Relaxed structures: Fm-3m NiO(100) on Pm-3m RbGeI3(100)

4 cells of NiO(100) on 2 of RbGeI3(100), with [011] along [001]; the film is strained by −0.6% and −0.8% in the plane and +0.6% along its normal. The learned potential PET-MAD placed the film on the substrate, for up to three pairs of terminations. DFT then relaxed up to 6 Å on each side of the interface, with the rest of the substrate held and the rest of the film rigid, and the same atoms of each slab alone.

The interface (8 Ge, 24 I, 72 Ni, 72 O and 8 Rb atoms), relaxed in r2SCAN+rVV10:
184
Lattice="0 5.8259 0 -11.6519 0 0 0 0 56" pbc="T T F"
I -3.675 0.191 6.512
Ge -2.766 2.737 6.697
I -0.131 2.449 7.122
I -3.428 3.052 9.386
I -8.545 2.946 9.482
Rb -11.451 5.503 9.657
Rb -5.93 0.075 9.83
I -8.739 0 12.414
I -2.913 0 12.414
Ge -8.739 2.913 12.414
I -5.826 2.913 12.414
Ge -2.913 2.913 12.414
I 0 2.913 12.414
Rb -5.826 0 15.327
Rb 0 0 15.327
I -8.739 2.913 15.327
I -2.913 2.913 15.327
I -8.739 0 18.24
I -2.913 0 18.24
Ge -8.739 2.913 18.24
I -5.826 2.913 18.24
Ge -2.913 2.913 18.24
I 0 2.913 18.24
Rb -5.826 0 21.153
Rb 0 0 21.153
I -8.739 2.913 21.153
I -2.913 2.913 21.153
I -8.739 0 24.066
I -2.913 0 24.066
Ge -8.739 2.913 24.066
I -5.826 2.913 24.066
Ge -2.913 2.913 24.066
I 0 2.913 24.066
Rb -11.649 0.02 26.544
Rb -5.855 5.758 26.679
I -8.927 2.915 27.025
I -2.81 2.934 27.044
I -5.732 2.741 29.681
I -9.001 5.699 29.72
Ge -8.228 2.29 30.559
O -7.598 1.588 32.351
Ni -9.108 0.087 32.496
Ni -6.073 3.064 32.514
Ni -6.114 0.108 32.586
Ni -3.222 0.131 32.621
Ni -0.339 0.137 32.615
O -10.541 1.598 32.622
O -1.783 1.587 32.61
Ni -3.23 3.039 32.61
Ni -0.346 3.042 32.618
Ni -9.143 3.111 32.611
O -7.587 4.493 32.633
O -4.663 4.517 32.641
O -1.785 4.499 32.607
O -4.672 1.563 32.652
O -10.573 4.503 32.656
O -9.064 0.147 34.626
O -6.184 0.147 34.645
Ni -7.622 1.59 34.645
O -6.178 3.027 34.633
Ni -7.616 4.499 34.646
O -3.249 0.126 34.687
O -0.346 0.132 34.678
Ni -10.535 1.583 34.655
Ni -4.706 1.585 34.667
Ni -1.799 1.587 34.667
O -9.072 3.033 34.657
O -3.251 3.044 34.678
O -0.344 3.043 34.682
Ni -10.539 4.508 34.674
Ni -4.711 4.498 34.665
Ni -1.798 4.498 34.665
Ni -9.085 0.13 36.736
Ni -6.177 0.129 36.743
O -7.632 1.585 36.732
Ni -9.086 3.042 36.745
Ni -6.177 3.041 36.737
O -7.631 4.499 36.745
O -4.726 4.498 36.748
Ni -3.262 0.128 36.753
Ni -0.349 0.13 36.752
O -10.54 1.584 36.751
O -4.722 1.585 36.755
O -1.806 1.585 36.758
Ni -3.262 3.042 36.751
Ni -0.348 3.04 36.752
O -10.539 4.5 36.752
O -1.804 4.497 36.758
O -9.096 0.128 38.831
O -6.183 0.128 38.831
O -3.271 0.128 38.831
O -0.358 0.128 38.831
Ni -10.553 1.585 38.831
Ni -7.64 1.585 38.831
Ni -4.727 1.585 38.831
Ni -1.814 1.585 38.831
O -9.096 3.041 38.831
O -6.183 3.041 38.831
O -3.271 3.041 38.831
O -0.358 3.041 38.831
Ni -10.553 4.498 38.831
Ni -7.64 4.498 38.831
Ni -4.727 4.498 38.831
Ni -1.814 4.498 38.831
Ni -9.101 0.128 40.918
Ni -6.189 0.128 40.918
Ni -3.276 0.128 40.918
Ni -0.363 0.128 40.918
O -10.558 1.585 40.918
O -7.645 1.585 40.918
O -4.732 1.585 40.918
O -1.819 1.585 40.918
Ni -9.101 3.041 40.918
Ni -6.189 3.041 40.918
Ni -3.276 3.041 40.918
Ni -0.363 3.041 40.918
O -10.558 4.498 40.918
O -7.645 4.498 40.918
O -4.732 4.498 40.918
O -1.819 4.498 40.918
O -9.107 0.128 43.005
O -6.194 0.128 43.005
O -3.281 0.128 43.005
O -0.368 0.128 43.005
Ni -10.563 1.585 43.005
Ni -7.65 1.585 43.005
Ni -4.737 1.585 43.005
Ni -1.824 1.585 43.005
O -9.107 3.041 43.005
O -6.194 3.041 43.005
O -3.281 3.041 43.005
O -0.368 3.041 43.005
Ni -10.563 4.498 43.005
Ni -7.65 4.498 43.005
Ni -4.737 4.498 43.005
Ni -1.824 4.498 43.005
Ni -9.108 0.128 45.124
Ni -6.194 0.128 45.123
Ni -3.282 0.128 45.124
Ni -0.368 0.128 45.123
O -10.564 1.585 45.105
O -7.651 1.585 45.104
O -4.738 1.585 45.105
O -1.825 1.585 45.104
Ni -9.108 3.041 45.124
Ni -6.194 3.041 45.123
Ni -3.282 3.041 45.124
Ni -0.368 3.041 45.123
O -10.564 4.498 45.105
O -7.651 4.498 45.104
O -4.738 4.498 45.105
O -1.825 4.498 45.104
O -9.109 0.128 47.216
O -6.196 0.128 47.214
O -3.283 0.128 47.216
O -0.37 0.128 47.214
Ni -10.566 1.585 47.235
Ni -7.653 1.585 47.235
Ni -4.74 1.585 47.235
Ni -1.827 1.585 47.235
O -9.109 3.041 47.216
O -6.196 3.041 47.214
O -3.283 3.041 47.216
O -0.37 3.041 47.214
Ni -10.566 4.498 47.235
Ni -7.653 4.498 47.235
Ni -4.74 4.498 47.235
Ni -1.827 4.498 47.235
Ni -9.109 0.128 49.343
Ni -6.196 0.128 49.342
Ni -3.283 0.128 49.343
Ni -0.37 0.128 49.342
Ni -9.109 3.041 49.343
Ni -6.196 3.041 49.342
Ni -3.283 3.041 49.343
Ni -0.37 3.041 49.342
O -10.565 1.585 49.355
O -7.652 1.585 49.354
O -4.739 1.585 49.355
O -1.827 1.585 49.354
O -10.565 4.498 49.355
O -7.652 4.498 49.354
O -4.739 4.498 49.355
O -1.827 4.498 49.354

The strained slab of Fm-3m NiO(100) alone (72 Ni and 72 O atoms), relaxed in r2SCAN+rVV10:
144
Lattice="0 5.8259 0 -11.6519 0 0 0 0 30.24" pbc="T T F"
Ni -9.06 0.118 6.782
Ni -6.147 0.118 6.782
Ni -3.234 0.118 6.782
Ni -0.321 0.118 6.782
O -10.52 1.574 6.768
O -7.607 1.574 6.768
O -4.694 1.574 6.768
O -1.781 1.574 6.768
Ni -9.06 3.031 6.782
Ni -6.147 3.031 6.782
Ni -3.234 3.031 6.782
Ni -0.321 3.031 6.782
O -10.52 4.487 6.768
O -7.607 4.487 6.768
O -4.694 4.487 6.768
O -1.781 4.487 6.768
O -9.073 0.117 8.846
O -6.16 0.118 8.846
O -3.247 0.118 8.846
O -0.334 0.118 8.846
Ni -10.528 1.574 8.831
Ni -7.615 1.574 8.831
Ni -4.702 1.574 8.831
Ni -1.789 1.574 8.831
O -9.073 3.031 8.846
O -6.16 3.031 8.846
O -3.247 3.031 8.846
O -0.334 3.03 8.846
Ni -10.528 4.487 8.831
Ni -7.615 4.487 8.831
Ni -4.702 4.487 8.831
Ni -1.789 4.487 8.831
Ni -9.071 0.118 10.934
Ni -6.158 0.117 10.934
Ni -3.245 0.118 10.934
Ni -0.332 0.117 10.934
O -10.528 1.574 10.938
O -7.614 1.574 10.938
O -4.702 1.574 10.938
O -1.788 1.574 10.939
Ni -9.071 3.03 10.934
Ni -6.158 3.031 10.934
Ni -3.245 3.03 10.934
Ni -0.332 3.031 10.934
O -10.527 4.487 10.938
O -7.614 4.487 10.938
O -4.701 4.487 10.938
O -1.789 4.487 10.939
O -9.07 0.117 13.033
O -6.157 0.117 13.033
O -3.244 0.117 13.033
O -0.331 0.117 13.033
Ni -10.527 1.574 13.033
Ni -7.614 1.574 13.033
Ni -4.701 1.574 13.033
Ni -1.788 1.574 13.033
O -9.07 3.03 13.033
O -6.157 3.03 13.033
O -3.244 3.03 13.033
O -0.331 3.03 13.033
Ni -10.527 4.487 13.033
Ni -7.614 4.487 13.033
Ni -4.701 4.487 13.033
Ni -1.788 4.487 13.033
Ni -9.075 0.117 15.12
Ni -6.162 0.117 15.12
Ni -3.249 0.117 15.12
Ni -0.336 0.117 15.12
O -10.532 1.574 15.12
O -7.619 1.574 15.12
O -4.706 1.574 15.12
O -1.793 1.574 15.12
Ni -9.075 3.03 15.12
Ni -6.162 3.03 15.12
Ni -3.249 3.03 15.12
Ni -0.336 3.03 15.12
O -10.532 4.487 15.12
O -7.619 4.487 15.12
O -4.706 4.487 15.12
O -1.793 4.487 15.12
O -9.08 0.117 17.207
O -6.167 0.117 17.207
O -3.254 0.117 17.207
O -0.341 0.117 17.207
Ni -10.537 1.574 17.207
Ni -7.624 1.574 17.207
Ni -4.711 1.574 17.207
Ni -1.798 1.574 17.207
O -9.08 3.03 17.207
O -6.167 3.03 17.207
O -3.254 3.03 17.207
O -0.341 3.03 17.207
Ni -10.537 4.487 17.207
Ni -7.624 4.487 17.207
Ni -4.711 4.487 17.207
Ni -1.798 4.487 17.207
Ni -9.081 0.117 19.326
Ni -6.168 0.117 19.325
Ni -3.255 0.117 19.326
Ni -0.342 0.117 19.325
O -10.538 1.574 19.307
O -7.625 1.574 19.307
O -4.712 1.574 19.307
O -1.799 1.574 19.307
Ni -9.081 3.03 19.326
Ni -6.168 3.03 19.325
Ni -3.255 3.03 19.326
Ni -0.342 3.03 19.325
O -10.538 4.487 19.307
O -7.625 4.487 19.307
O -4.712 4.487 19.307
O -1.799 4.487 19.307
O -9.083 0.117 21.418
O -6.17 0.117 21.417
O -3.257 0.117 21.418
O -0.344 0.117 21.417
Ni -10.539 1.574 21.438
Ni -7.626 1.574 21.437
Ni -4.713 1.574 21.438
Ni -1.8 1.574 21.437
O -9.083 3.03 21.418
O -6.17 3.03 21.417
O -3.257 3.03 21.418
O -0.344 3.03 21.417
Ni -10.539 4.487 21.438
Ni -7.626 4.487 21.437
Ni -4.713 4.487 21.438
Ni -1.8 4.487 21.437
Ni -9.083 0.118 23.545
Ni -6.17 0.118 23.544
Ni -3.257 0.118 23.545
Ni -0.344 0.118 23.544
Ni -9.083 3.03 23.545
Ni -6.17 3.031 23.544
Ni -3.257 3.03 23.545
Ni -0.344 3.031 23.544
O -10.539 1.574 23.557
O -7.626 1.574 23.556
O -4.713 1.574 23.557
O -1.8 1.574 23.556
O -10.539 4.487 23.557
O -7.626 4.487 23.556
O -4.713 4.487 23.557
O -1.8 4.487 23.556
